Relaxed point defects in SiGe2O6 (P42/mnm)

Each is one defect in a periodic cell, named by the atoms that it adds and removes. Nearby atoms may have rearranged, and its site needn't be the most stable one. Unless it was free, the lattice is the bulk crystal's, which may come from another functional.

One O vacancy (Ge20O59Si10, charge +2), loosely relaxed in r2SCAN:
89
Lattice="0 4.3353 8.4087 8.6705 -4.3353 0 4.3353 8.6705 0" pbc="T T T"
O 3.081 -1.279 0.006
Si 4.332 0.019 0.003
O 5.602 1.289 0
O 5.616 5.654 0.004
O 9.486 -0.917 1.321
O 5.138 -0.792 1.344
O 3.439 0.839 1.323
O 7.862 0.791 1.344
O 5.146 3.51 1.329
O 9.485 3.487 1.329
O 3.497 5.129 1.328
O 7.843 5.146 1.332
O 12.239 5.182 1.273
O 5.191 7.923 1.275
Ge 6.477 -2.158 1.39
Ge 10.78 2.107 1.4
Ge 6.507 2.155 1.4
Ge 6.54 6.519 1.397
Ge 2.294 2.297 1.537
Ge 4.331 0.002 2.824
Ge 8.645 -0.03 2.824
Ge 8.666 4.326 2.796
Ge 4.391 4.383 2.811
O 5.682 5.725 2.849
O 10.024 5.665 2.848
O 2.995 7.324 2.809
Ge 4.353 8.694 2.785
O 7.318 -1.353 2.854
O 5.662 1.347 2.864
O 10.011 1.299 2.863
O 1.375 1.381 2.869
O 7.324 2.975 2.861
O 7.336 7.338 2.863
O 3.041 3.049 2.955
O 3.45 0.893 4.221
O 7.783 0.875 4.219
Si 6.497 2.164 4.206
Si 10.848 2.172 4.15
O 9.552 3.43 4.183
O 0.884 3.452 4.226
O 5.242 3.473 4.209
O 7.774 5.209 4.194
O 12.15 5.246 4.18
O 3.469 5.25 4.198
Si 6.513 6.517 4.207
Si 10.841 6.499 4.195
O 5.248 7.823 4.182
O 9.558 7.778 4.21
Si 2.179 2.182 4.252
O 3.035 7.386 5.446
O 10.047 1.364 5.536
O 7.327 2.968 5.549
O 10.013 5.629 5.516
O 5.662 5.701 5.546
O 7.328 7.322 5.547
Ge 8.679 0.017 5.618
O 5.68 1.339 5.555
O 2.994 3.015 5.567
Ge 4.335 4.349 5.594
Ge 8.647 4.303 5.58
O 11.663 7.313 5.567
Ge 4.382 8.715 5.582
Ge 8.675 8.662 5.61
O 5.685 10.05 5.576
Ge 2.29 6.63 6.864
Ge 6.478 2.179 7.014
Ge 10.781 6.44 6.976
Ge 6.509 6.495 7.009
Ge 6.54 10.853 7.031
O 7.899 0.843 7.128
O 9.483 3.414 7.084
O 5.139 3.546 7.067
O 0.853 3.585 7.132
O 7.859 5.125 7.058
O 3.439 5.177 7.091
O 5.145 7.848 7.072
O 9.488 7.822 7.072
O 3.497 9.465 7.067
O 7.846 9.482 7.077
O 7.355 3.063 8.407
Si 8.651 4.3 8.406
O 9.936 5.551 8.397
O 2.992 7.336 8.404
O 11.653 7.295 8.398
O 7.385 7.364 8.408
Si 12.803 8.472 8.406
Si 4.381 8.713 8.403
Si 8.662 8.65 8.407
O 9.951 9.946 8.406

One O vacancy (Ge20O59Si10, charge +1, atomic moments summing to 0.7 μB), loosely relaxed in r2SCAN:
89
Lattice="0 4.3353 8.4087 8.6705 -4.3353 0 4.3353 8.6705 0" pbc="T T T"
O 9.477 -0.857 1.322
O 5.154 -0.813 1.341
O 3.486 0.82 1.319
O 7.847 0.813 1.344
O 5.176 3.533 1.337
O 9.49 3.494 1.336
O 7.85 5.148 1.334
O 3.518 5.17 1.338
O 12.235 5.178 1.282
O 5.183 7.906 1.282
Ge 6.488 -2.163 1.391
Ge 10.794 2.119 1.417
Ge 2.219 2.221 1.409
Ge 6.503 2.169 1.399
Ge 6.529 6.507 1.393
Ge 4.333 0.003 2.81
Ge 8.655 -0.016 2.814
Ge 8.67 4.327 2.802
Ge 4.354 4.352 2.805
O 2.992 7.333 2.84
Ge 4.351 8.688 2.795
O 7.327 -1.356 2.857
O 5.669 1.347 2.862
O 10.01 1.322 2.88
O 1.355 1.358 2.858
O 3.004 3.011 2.874
O 7.329 2.98 2.868
O 5.677 5.707 2.853
O 10.026 5.666 2.852
O 7.328 7.335 2.86
O 3.452 0.891 4.207
O 7.781 0.875 4.213
Si 2.173 2.176 4.207
Si 6.499 2.163 4.203
O 9.556 3.441 4.2
O 0.883 3.451 4.212
O 5.226 3.458 4.205
O 3.458 5.234 4.202
O 7.779 5.212 4.196
O 12.131 5.228 4.193
Si 2.177 6.51 4.202
Si 6.505 6.509 4.201
Si 10.843 6.501 4.197
O 5.228 7.801 4.192
O 9.559 7.78 4.201
O 2.991 3.006 5.546
O 7.326 2.974 5.547
O 5.67 5.692 5.542
O 10.01 5.653 5.522
O 3.006 7.345 5.531
O 7.33 7.322 5.537
Ge 8.684 0.014 5.611
O 5.685 1.334 5.551
O 10.026 1.351 5.551
Ge 4.335 4.344 5.597
Ge 8.653 4.315 5.592
O 11.662 7.324 5.561
Ge 4.353 8.688 5.595
Ge 8.672 8.663 5.6
O 5.681 10.039 5.551
Ge 6.489 2.173 7.013
Ge 6.504 6.506 7.006
Ge 10.793 6.452 6.985
Ge 2.217 6.554 6.996
Ge 6.53 10.842 7.011
O 7.898 0.842 7.122
O 5.154 3.524 7.065
O 9.475 3.476 7.085
O 0.848 3.569 7.123
O 7.846 5.147 7.061
O 3.488 5.155 7.088
O 9.49 7.829 7.067
O 5.177 7.869 7.065
O 3.518 9.504 7.063
O 7.85 9.484 7.069
O 3.077 3.042 8.407
O 7.362 3.062 8.407
Si 4.343 4.338 8.408
Si 8.646 4.324 8.407
O 5.613 5.625 8.407
O 9.937 5.582 8.406
O 11.656 7.32 8.406
O 3.087 7.426 8.406
O 7.392 7.375 8.407
Si 12.828 8.491 8.407
Si 4.37 8.706 8.405
Si 8.666 8.653 8.406
O 9.958 9.939 8.406
O 5.619 9.982 8.406

One Si vacancy (Ge20O60Si9, charge -4), loosely relaxed in r2SCAN:
89
Lattice="0 4.3353 8.4087 8.6705 -4.3353 0 4.3353 8.6705 0" pbc="T T T"
O 7.365 -1.245 0.008
Si 8.653 -0.018 0.017
O 9.892 1.235 0.007
O 5.621 1.28 0
O 11.638 2.982 0.008
O 7.384 3.056 0
Si 8.67 4.37 0.002
O 9.909 5.646 0.005
O 5.185 -0.832 1.345
O 3.551 0.813 1.343
O 5.182 3.509 1.339
O 3.53 5.15 1.347
O 7.819 5.169 1.344
Ge 6.548 -2.206 1.418
O 9.473 -0.811 1.367
O 7.827 0.826 1.362
Ge 2.151 2.152 1.36
Ge 6.507 2.166 1.4
Ge 10.844 2.185 1.374
O 9.454 3.526 1.352
O 12.108 5.221 1.442
Ge 6.456 6.547 1.399
O 5.222 7.781 1.438
Ge 4.332 8.669 2.668
Ge 4.348 -0.025 2.805
O 3 2.99 2.841
Ge 4.339 4.333 2.797
Ge 8.659 4.365 2.81
O 7.285 -1.293 2.913
Ge 8.665 0 2.851
O 5.685 1.344 2.868
O 10.009 1.348 2.862
O 1.361 1.357 2.862
O 7.325 2.998 2.868
O 5.716 5.625 2.895
O 9.958 5.723 2.912
O 2.968 7.31 2.881
O 7.378 7.286 2.894
O 3.451 0.872 4.177
O 7.791 0.905 4.221
Si 2.155 2.173 4.179
Si 6.516 2.16 4.21
O 5.224 3.447 4.185
O 0.891 3.456 4.213
O 9.546 3.461 4.205
O 3.458 5.21 4.204
O 7.78 5.224 4.224
O 12.114 5.215 4.196
Si 2.167 6.503 4.205
Si 6.488 6.512 4.199
Si 10.848 6.499 4.23
O 5.213 7.766 4.188
O 9.553 7.799 4.232
O 5.626 1.386 5.515
O 10.036 1.361 5.528
O 3.046 2.948 5.497
O 7.289 3.046 5.514
O 5.68 5.674 5.541
O 2.995 7.324 5.547
O 7.319 7.327 5.542
O 11.643 7.315 5.547
O 5.72 9.964 5.495
Ge 4.345 4.307 5.599
Ge 8.665 4.338 5.612
O 10.004 5.681 5.567
Ge 4.339 8.671 5.558
Ge 8.657 8.696 5.603
Ge 8.672 0.003 5.74
O 7.782 0.891 6.972
Ge 6.548 2.125 7.009
O 0.895 3.449 6.966
Ge 2.159 6.486 7.035
Ge 6.497 6.506 7.009
Ge 10.853 6.519 7.048
O 5.178 7.845 7.048
O 3.531 9.483 7.042
Ge 6.456 10.878 6.991
O 5.185 3.503 7.066
O 9.474 3.521 7.062
O 3.551 5.146 7.057
O 7.822 5.163 7.07
O 9.453 7.859 7.066
O 7.82 9.503 7.064
O 3.095 3.026 8.403
Si 4.334 4.302 8.407
O 1.367 5.689 8.401
O 3.112 7.437 8.402
Si 4.351 8.689 8.392
O 5.639 9.916 8.401

One Si vacancy (Ge20O60Si9, charge -3, atomic moments summing to 0.9 μB), loosely relaxed in r2SCAN:
89
Lattice="0 4.3353 8.4087 8.6705 -4.3353 0 4.3353 8.6705 0" pbc="T T T"
O 7.368 -1.252 0.007
Si 8.653 -0.014 0.015
O 9.901 1.243 0.006
O 5.619 1.282 0
O 11.659 2.998 0.011
O 7.386 3.054 0
Si 8.67 4.364 0.002
O 9.915 5.642 0.005
O 5.178 -0.828 1.344
O 3.539 0.815 1.339
O 5.178 3.512 1.338
O 9.464 3.523 1.348
O 3.525 5.153 1.343
O 7.825 5.164 1.343
Ge 6.535 -2.199 1.416
O 9.478 -0.815 1.359
O 7.83 0.823 1.358
Ge 2.157 2.159 1.367
Ge 6.506 2.166 1.399
Ge 10.837 2.176 1.381
O 12.118 5.218 1.427
Ge 6.467 6.535 1.4
O 5.221 7.793 1.423
Ge 4.331 8.669 2.688
Ge 4.346 -0.019 2.806
Ge 8.664 -0.001 2.845
O 2.998 2.991 2.845
Ge 4.339 4.334 2.799
Ge 8.66 4.359 2.811
O 7.292 -1.302 2.905
O 5.683 1.345 2.866
O 10.009 1.346 2.864
O 1.357 1.355 2.859
O 7.327 2.994 2.867
O 5.707 5.636 2.89
O 9.965 5.715 2.905
O 2.973 7.312 2.875
O 7.37 7.293 2.889
O 3.45 0.874 4.18
O 7.79 0.899 4.221
Si 2.157 2.174 4.183
Si 6.515 2.16 4.209
O 5.224 3.449 4.188
O 0.89 3.455 4.211
O 9.549 3.459 4.206
O 3.455 5.212 4.203
O 7.78 5.223 4.221
O 12.114 5.217 4.198
Si 2.167 6.503 4.205
Si 6.489 6.512 4.2
Si 10.847 6.498 4.225
O 5.215 7.772 4.188
O 9.555 7.797 4.229
O 5.634 1.378 5.52
O 10.031 1.36 5.534
O 3.04 2.956 5.504
O 7.297 3.036 5.519
O 5.677 5.677 5.542
O 2.996 7.325 5.545
O 7.321 7.326 5.543
O 5.712 9.974 5.504
Ge 4.344 4.313 5.598
Ge 8.665 4.338 5.61
O 10.006 5.68 5.564
O 11.647 7.316 5.55
Ge 4.34 8.672 5.563
Ge 8.658 8.691 5.603
Ge 8.673 0.003 5.72
O 7.783 0.879 6.986
Ge 6.537 2.136 7.009
O 0.886 3.454 6.981
Ge 2.167 6.495 7.027
Ge 6.498 6.505 7.01
Ge 10.847 6.512 7.042
Ge 6.469 10.871 6.993
O 5.179 3.507 7.066
O 9.479 3.519 7.066
O 3.54 5.149 7.061
O 7.826 5.16 7.071
O 5.174 7.848 7.051
O 9.465 7.857 7.07
O 3.526 9.487 7.05
O 7.826 9.5 7.065
O 3.089 3.029 8.404
Si 4.335 4.308 8.407
O 1.345 5.673 8.398
O 3.103 7.429 8.403
Si 4.351 8.686 8.394
O 5.637 9.924 8.402

One Ge vacancy (Ge19O60Si10, charge -4), loosely relaxed in r2SCAN:
89
Lattice="0 4.3353 8.4087 8.6705 -4.3353 0 4.3353 8.6705 0" pbc="T T T"
Si 4.344 -0.031 0.002
Si 8.67 0.017 0.008
O 9.95 1.296 0.032
O 3.05 3.041 0.011
O 11.711 3.048 0.003
Si 8.658 4.358 0.003
Si 4.341 8.675 0.141
O 5.187 -0.836 1.333
O 9.476 -0.817 1.329
O 3.534 0.802 1.329
O 7.834 0.833 1.342
O 5.167 3.506 1.315
O 9.467 3.53 1.337
O 3.528 5.156 1.306
O 7.815 5.168 1.329
O 12.156 5.195 1.266
O 5.199 7.818 1.26
Ge 6.583 -2.241 1.41
Ge 2.126 2.119 1.441
Ge 6.496 2.17 1.397
Ge 6.426 6.571 1.388
Ge 10.884 2.218 1.45
Ge 4.336 -0.039 2.8
Ge 8.66 -0.022 2.817
Ge 4.343 4.36 2.784
Ge 8.666 4.374 2.802
O 7.3 -1.307 2.872
O 5.68 1.341 2.864
O 9.965 1.304 2.869
O 1.399 1.394 2.89
O 3.04 3.033 2.856
O 7.323 2.993 2.864
O 5.702 5.644 2.856
O 9.979 5.714 2.87
O 2.933 7.278 2.9
O 7.36 7.291 2.86
O 3.49 0.875 4.207
O 7.77 0.895 4.219
Si 2.16 2.15 4.164
Si 6.504 2.167 4.207
Si 10.839 2.183 4.174
O 5.236 3.441 4.199
O 0.874 3.467 4.23
O 9.514 3.462 4.213
O 3.46 5.202 4.216
O 7.764 5.219 4.206
Si 6.452 6.548 4.207
Si 10.883 6.464 4.226
O 9.574 7.789 4.21
O 12.042 5.298 4.267
O 5.29 7.709 4.262
Ge 4.33 8.668 5.38
O 10.009 1.354 5.544
O 3.004 2.981 5.53
O 2.97 7.316 5.534
O 5.697 10.017 5.522
Ge 8.666 0.007 5.634
O 5.682 1.349 5.551
O 7.323 2.996 5.55
Ge 4.34 4.322 5.595
Ge 8.656 4.362 5.606
O 5.717 5.614 5.566
O 9.951 5.726 5.582
O 7.382 7.286 5.567
O 11.617 7.386 5.585
Ge 8.684 8.651 5.605
Ge 6.522 2.155 7.027
Ge 2.179 6.514 7.01
Ge 6.474 6.524 7.003
Ge 10.857 6.483 7.036
O 5.136 7.83 7.031
O 3.507 9.476 7.037
Ge 6.478 10.838 6.991
O 7.857 0.839 7.081
O 0.824 3.517 7.069
O 5.17 3.505 7.062
O 9.492 3.533 7.071
O 3.523 5.148 7.068
O 7.843 5.173 7.087
O 9.494 7.857 7.094
O 7.837 9.482 7.054
O 3.097 3.02 8.374
O 7.369 3.1 8.393
O 1.303 5.633 8.395
O 5.618 5.611 8.407
O 7.379 7.39 8.407
Si 4.331 8.663 8.351
O 5.636 9.908 8.368
O 9.908 9.981 8.395

One Ge vacancy (Ge19O60Si10, charge -3, atomic moments summing to 0.9 μB), loosely relaxed in r2SCAN:
89
Lattice="0 4.3353 8.4087 8.6705 -4.3353 0 4.3353 8.6705 0" pbc="T T T"
Si 4.343 -0.026 0.001
Si 8.672 0.016 0.007
O 9.952 1.296 0.03
O 3.05 3.041 0.009
O 11.716 3.051 0.006
Si 8.66 4.353 0.003
Si 4.339 8.673 0.122
O 5.183 -0.833 1.334
O 9.481 -0.818 1.333
O 3.529 0.804 1.332
O 7.835 0.831 1.341
O 5.166 3.509 1.317
O 9.473 3.527 1.34
O 3.523 5.157 1.313
O 7.82 5.167 1.331
O 12.15 5.182 1.274
O 5.186 7.814 1.268
Ge 6.572 -2.226 1.408
Ge 2.133 2.127 1.435
Ge 6.497 2.17 1.397
Ge 10.879 2.212 1.449
Ge 6.44 6.563 1.39
Ge 4.339 -0.032 2.801
Ge 8.66 -0.015 2.815
Ge 4.343 4.353 2.786
Ge 8.665 4.367 2.803
O 7.305 -1.313 2.873
O 5.68 1.342 2.864
O 9.971 1.311 2.869
O 1.383 1.381 2.889
O 3.032 3.024 2.857
O 7.324 2.993 2.864
O 5.697 5.652 2.859
O 9.985 5.71 2.872
O 2.95 7.289 2.906
O 7.355 7.297 2.862
O 3.48 0.879 4.203
O 7.772 0.892 4.217
Si 2.162 2.155 4.17
Si 6.504 2.168 4.206
Si 10.837 2.178 4.18
O 5.234 3.444 4.199
O 0.88 3.464 4.222
O 9.522 3.459 4.21
O 3.455 5.203 4.211
O 7.768 5.22 4.207
Si 6.465 6.534 4.205
Si 10.871 6.472 4.223
O 5.288 7.721 4.247
O 9.569 7.789 4.21
O 12.054 5.293 4.253
Ge 4.328 8.669 5.411
O 5.679 1.351 5.549
O 10.011 1.354 5.545
O 3 2.98 5.532
O 7.325 2.994 5.548
O 2.977 7.318 5.532
O 5.691 10.013 5.521
Ge 8.668 0.007 5.629
Ge 4.338 4.323 5.596
Ge 8.658 4.356 5.606
O 5.707 5.627 5.561
O 9.961 5.717 5.575
O 7.367 7.298 5.56
O 11.628 7.371 5.576
Ge 8.684 8.657 5.604
Ge 6.52 2.158 7.024
Ge 2.178 6.512 7.012
Ge 6.477 6.521 7.005
Ge 10.853 6.484 7.033
O 5.139 7.837 7.033
O 3.507 9.479 7.04
Ge 6.481 10.839 6.995
O 7.854 0.834 7.077
O 0.824 3.515 7.067
O 5.169 3.507 7.063
O 9.495 3.53 7.072
O 3.519 5.149 7.067
O 7.844 5.172 7.083
O 9.496 7.856 7.09
O 7.839 9.485 7.056
O 3.091 3.025 8.379
O 7.375 3.093 8.395
O 1.295 5.628 8.402
O 5.615 5.614 8.407
O 7.381 7.39 8.406
Si 4.329 8.663 8.357
O 5.631 9.918 8.377
O 9.917 9.975 8.399

One interstitial O atom (Ge20O61Si10, charge -2), loosely relaxed in r2SCAN:
91
Lattice="0 4.3353 8.4087 8.6705 -4.3353 0 4.3353 8.6705 0" pbc="T T T"
Si 8.695 -0.003 0.014
O 9.944 1.284 0.004
O 3.035 3.037 0.023
O 7.394 3.056 0.003
Si 8.652 4.349 0.007
O 4.748 7.483 1.155
O 5.181 -0.842 1.325
O 9.508 -0.83 1.321
O 7.854 0.819 1.347
O 3.797 0.995 1.267
O 5.164 3.503 1.332
O 9.484 3.519 1.344
O 3.503 5.149 1.322
O 7.842 5.18 1.32
O 12.219 5.156 1.328
Ge 6.531 -2.179 1.403
Ge 6.5 2.155 1.403
Ge 10.866 2.198 1.4
Ge 6.451 6.731 1.441
Ge 2.142 1.945 1.471
O 6.305 8.678 2.069
Ge 4.539 8.67 2.745
Ge 4.275 -0.022 2.788
Ge 8.712 -0.016 2.798
Ge 4.334 4.336 2.785
Ge 8.65 4.369 2.788
O 7.344 -1.342 2.871
O 5.687 1.34 2.879
O 10.02 1.36 2.855
O 3.011 2.965 2.871
O 7.327 2.99 2.858
O 5.681 5.711 2.868
O 10.025 5.685 2.868
O 3 7.338 2.882
O 1.061 1.721 3.031
O 7.583 7.07 2.965
O 3.403 0.874 4.196
O 7.783 0.894 4.195
Si 2.139 2.247 4.237
Si 6.507 2.159 4.193
Si 10.845 2.194 4.198
O 5.235 3.466 4.199
O 9.557 3.451 4.193
O 7.756 5.122 4.248
O 3.447 5.212 4.201
O 12.1 5.172 4.199
Si 6.542 6.456 4.218
Si 10.869 6.49 4.196
O 5.271 7.777 4.236
O 9.599 7.827 4.209
O 0.952 3.61 4.272
O 5.665 1.361 5.537
O 10.001 5.675 5.523
O 3.006 7.324 5.547
O 7.358 7.3 5.546
O 11.67 7.316 5.534
Ge 8.66 0.045 5.606
O 10.015 1.392 5.565
O 3.007 2.993 5.57
O 7.335 2.961 5.551
Ge 4.34 4.342 5.591
Ge 8.685 4.293 5.608
O 5.696 5.669 5.551
Ge 4.331 8.681 5.583
Ge 8.67 8.68 5.582
O 5.666 10.048 5.561
Ge 6.495 2.168 7.011
O 0.782 3.494 7.048
Ge 2.193 6.511 7.038
Ge 6.538 6.513 7.005
Ge 10.789 6.487 6.986
O 9.449 7.844 7.046
Ge 6.488 10.825 7.041
O 7.829 0.834 7.058
O 5.171 3.506 7.057
O 9.507 3.508 7.078
O 7.878 5.149 7.063
O 3.557 5.176 7.06
O 5.157 7.836 7.057
O 3.504 9.494 7.071
O 7.856 9.51 7.059
O 11.552 7.455 8.326
O 3.054 3.106 8.394
O 7.392 3.052 8.402
Si 4.402 4.355 8.391
O 1.276 5.565 8.376
O 5.718 5.587 8.365
Si 12.932 8.61 8.376
Si 4.337 8.66 8.402
O 5.672 9.904 8.405
O 9.969 9.943 8.405

One interstitial O atom (Ge20O61Si10, charge -1, atomic moments summing to 0.9 μB), loosely relaxed in r2SCAN:
91
Lattice="0 4.3353 8.4087 8.6705 -4.3353 0 4.3353 8.6705 0" pbc="T T T"
O 7.403 -1.289 0.003
Si 4.356 0.013 0.01
Si 8.682 0.006 0.006
O 1.289 1.253 0.001
O 3.051 3.049 0.014
O 7.387 3.059 0.006
Si 4.359 4.336 0.001
Si 8.661 4.346 0.002
O 9.977 5.61 0.004
O 4.728 7.37 0.959
O 5.191 -0.824 1.332
O 9.507 -0.805 1.329
O 7.849 0.827 1.344
O 5.161 3.512 1.349
O 9.481 3.518 1.349
O 12.232 5.134 1.339
O 3.513 5.164 1.321
O 7.855 5.177 1.335
Ge 6.537 -2.181 1.403
O 3.61 0.887 1.352
Ge 2.164 2.139 1.426
Ge 6.504 2.174 1.407
Ge 10.856 2.2 1.382
Ge 6.481 6.595 1.424
O 5.983 8.365 1.955
Ge 4.359 -0.029 2.817
Ge 8.699 0.014 2.801
Ge 4.347 4.363 2.802
Ge 8.665 4.362 2.802
Ge 4.416 8.681 2.826
O 7.36 -1.347 2.866
O 5.687 1.352 2.877
O 10.036 1.369 2.855
O 3.026 3.021 2.875
O 7.329 2.998 2.866
O 5.691 5.718 2.878
O 10.038 5.687 2.872
O 3.018 7.344 2.871
O 1.237 1.592 2.957
O 7.573 7.142 2.966
O 3.428 0.873 4.187
O 7.784 0.901 4.193
Si 2.179 2.235 4.225
Si 6.505 2.179 4.202
O 5.238 3.476 4.206
O 9.566 3.454 4.196
O 0.926 3.55 4.231
O 3.464 5.24 4.213
O 7.773 5.153 4.241
O 12.127 5.207 4.214
Si 2.182 6.528 4.205
Si 6.552 6.494 4.226
Si 10.866 6.508 4.202
O 9.623 7.826 4.229
O 5.26 7.788 4.269
O 5.671 1.368 5.541
O 10.02 1.379 5.548
O 10.013 5.67 5.525
O 11.674 7.318 5.536
O 5.688 10.045 5.549
Ge 8.667 0.032 5.585
O 3.017 3.003 5.557
O 7.335 2.977 5.552
Ge 8.681 4.306 5.61
Ge 4.35 4.352 5.606
O 5.703 5.673 5.556
O 2.996 7.342 5.555
O 7.357 7.314 5.562
Ge 4.349 8.683 5.615
Ge 8.669 8.688 5.597
O 7.848 0.852 7.045
Ge 6.495 2.178 7.014
O 0.807 3.518 7.013
Ge 2.18 6.503 7.026
Ge 6.52 6.505 7.018
Ge 10.792 6.491 6.984
O 9.447 7.842 7.049
Ge 6.497 10.838 7.027
O 5.168 3.52 7.079
O 9.504 3.51 7.079
O 7.858 5.149 7.073
O 3.536 5.172 7.076
O 5.146 7.82 7.07
O 3.525 9.512 7.083
O 7.873 9.525 7.063
O 11.528 7.48 8.317
Si 12.951 8.64 8.348
O 3.052 3.081 8.405
O 5.648 5.616 8.407
O 9.942 5.615 8.406
O 5.724 9.837 8.381

One interstitial Si atom (Ge20O60Si11, charge +4), loosely relaxed in r2SCAN:
91
Lattice="0 4.3353 8.4087 8.6705 -4.3353 0 4.3353 8.6705 0" pbc="T T T"
O 7.444 -1.375 0.031
O 1.204 1.258 0.005
O 11.678 3.027 0.015
O 9.956 5.59 0.006
O 5.466 1.38 0.09
O 5.164 -0.823 1.332
O 9.479 -0.825 1.332
O 3.403 0.622 1.336
O 7.822 0.766 1.332
O 9.47 3.492 1.343
O 7.832 5.125 1.341
O 3.509 5.191 1.34
O 5.134 7.801 1.329
Ge 6.385 -2.158 1.398
Si 0.654 1.912 1.391
Ge 6.641 2.137 1.405
Ge 10.77 2.137 1.397
Ge 3.803 2.298 1.393
O 5.132 3.542 1.356
O 12.292 5.221 1.357
Ge 6.533 6.481 1.39
O 7.386 -1.418 2.821
O 1.256 1.351 2.802
O 5.532 1.417 2.783
Ge 8.661 4.319 2.816
Ge 4.337 -0.133 2.854
Ge 8.631 0.048 2.85
O 9.972 1.331 2.873
O 3.063 3.013 2.856
O 7.316 2.962 2.879
Ge 4.316 4.525 2.893
O 5.68 5.714 2.869
O 10.006 5.662 2.861
O 2.941 7.277 2.865
O 7.342 7.267 2.871
Ge 4.314 8.456 2.878
O 3.411 0.843 4.154
O 7.693 0.854 4.197
Si 2.171 2.161 4.171
Si 6.442 2.203 4.222
Si 10.773 2.171 4.248
O 9.536 3.441 4.21
O 0.903 3.457 4.168
O 5.223 3.515 4.203
O 12.108 5.147 4.179
O 7.758 5.18 4.209
Si 10.861 6.444 4.208
Si 6.531 6.467 4.237
O 5.248 7.747 4.24
O 9.606 7.782 4.211
O 3.396 5.25 4.266
O 5.618 1.367 5.531
O 3.014 2.965 5.518
O 9.987 5.657 5.537
O 7.347 7.299 5.547
O 11.678 7.275 5.519
O 5.671 10.009 5.494
Ge 8.651 -0.03 5.581
O 9.961 1.343 5.575
O 7.324 2.957 5.556
Ge 4.325 4.327 5.63
Ge 8.643 4.316 5.607
O 5.65 5.684 5.573
O 2.969 7.325 5.575
Ge 4.321 8.672 5.601
Ge 8.657 8.663 5.602
Ge 6.516 2.115 7
O 0.837 3.454 7.033
Ge 2.155 6.501 7.029
Ge 6.459 6.533 7.006
Ge 10.784 6.505 6.983
O 3.492 9.546 7.042
Ge 6.522 10.795 6.96
O 7.81 0.732 7.063
O 5.201 3.514 7.086
O 9.486 3.511 7.09
O 3.467 5.119 7.109
O 7.764 5.13 7.084
O 9.491 7.847 7.066
O 5.174 7.913 7.069
O 7.831 9.461 7.069
Si 4.343 8.841 8.335
Si 4.301 12.815 8.317
O 3.065 2.986 8.386
Si 4.307 4.207 8.37
Si 8.641 4.372 8.36
O 9.915 5.602 8.403
O 3.108 7.439 8.383
O 7.378 7.366 8.406
Si 8.665 8.655 8.404
O 5.624 9.972 8.404

One interstitial Ge atom (Ge21O60Si10, charge +4), loosely relaxed in r2SCAN:
91
Lattice="0 4.3353 8.4087 8.6705 -4.3353 0 4.3353 8.6705 0" pbc="T T T"
O 3.089 -1.524 0.001
Si 4.29 4.366 0.001
O 5.562 5.595 0.002
O 9.423 -0.751 1.31
O 7.758 0.836 1.312
O 5.125 3.547 1.344
O 9.512 3.525 1.341
O 7.843 5.108 1.346
O 12.207 5.138 1.309
O 5.266 7.915 1.278
O 5.25 -0.814 1.377
O 3.386 0.914 1.427
Ge 10.831 2.183 1.429
Ge 6.501 2.31 1.434
O 3.473 5.169 1.351
Ge 6.481 6.345 1.439
Ge 6.501 -2.328 1.48
Ge 2.125 2.388 1.482
Ge 4.308 0.025 2.807
Ge 8.605 0.028 2.821
O 5.637 1.388 2.83
Ge 8.671 4.322 2.823
Ge 4.305 4.372 2.832
O 3.014 7.347 2.85
O 7.335 7.304 2.816
Ge 4.374 8.698 2.819
O 7.342 -1.382 2.851
O 1.294 1.439 2.862
O 9.969 1.372 2.858
O 7.327 3.009 2.892
O 2.986 3.055 2.92
O 5.628 5.694 2.893
O 9.983 5.662 2.904
O 3.417 0.887 4.197
O 7.737 0.879 4.206
Si 2.162 2.195 4.222
Si 6.47 2.182 4.189
Si 10.811 2.193 4.181
O 0.897 3.502 4.208
O 5.207 3.482 4.222
O 9.54 3.477 4.215
O 3.411 5.247 4.221
O 7.736 5.22 4.199
O 12.107 5.235 4.188
Si 6.491 6.519 4.2
Si 10.841 6.518 4.219
O 5.243 7.822 4.194
O 9.563 7.802 4.172
O 5.636 1.328 5.498
O 9.957 1.435 5.548
O 9.978 5.703 5.543
O 7.343 7.338 5.506
O 2.979 7.395 5.49
O 5.634 10.032 5.518
Ge 8.707 0.031 5.584
O 2.998 2.976 5.595
O 7.327 2.951 5.55
Ge 4.31 4.37 5.597
Ge 8.604 4.363 5.584
O 5.642 5.728 5.569
O 11.692 7.343 5.552
Ge 4.308 8.701 5.579
Ge 8.672 8.651 5.57
Ge 6.498 2.008 6.924
Ge 2.122 6.726 6.923
O 5.248 3.523 7.027
O 3.388 5.255 6.979
Ge 10.833 6.515 6.972
Ge 6.503 6.643 6.963
Ge 6.483 10.677 6.974
O 7.866 0.801 7.092
O 0.933 3.582 7.133
O 9.417 3.583 7.097
O 7.758 5.17 7.093
O 5.128 7.882 7.062
O 9.516 7.86 7.055
O 7.844 9.441 7.055
O 3.478 9.503 7.058
O 7.215 3.132 8.407
Si 5.85 4.135 8.407
Ge 2.67 4.486 8.404
Si 8.75 4.519 8.407
O 1.315 5.694 8.408
O 5.638 5.721 8.404
O 9.946 5.691 8.405
O 11.723 7.347 8.405
O 3.014 7.443 8.408
O 7.397 7.415 8.403
Si 8.685 8.639 8.402
Si 12.871 8.559 8.406
O 9.951 9.945 8.405
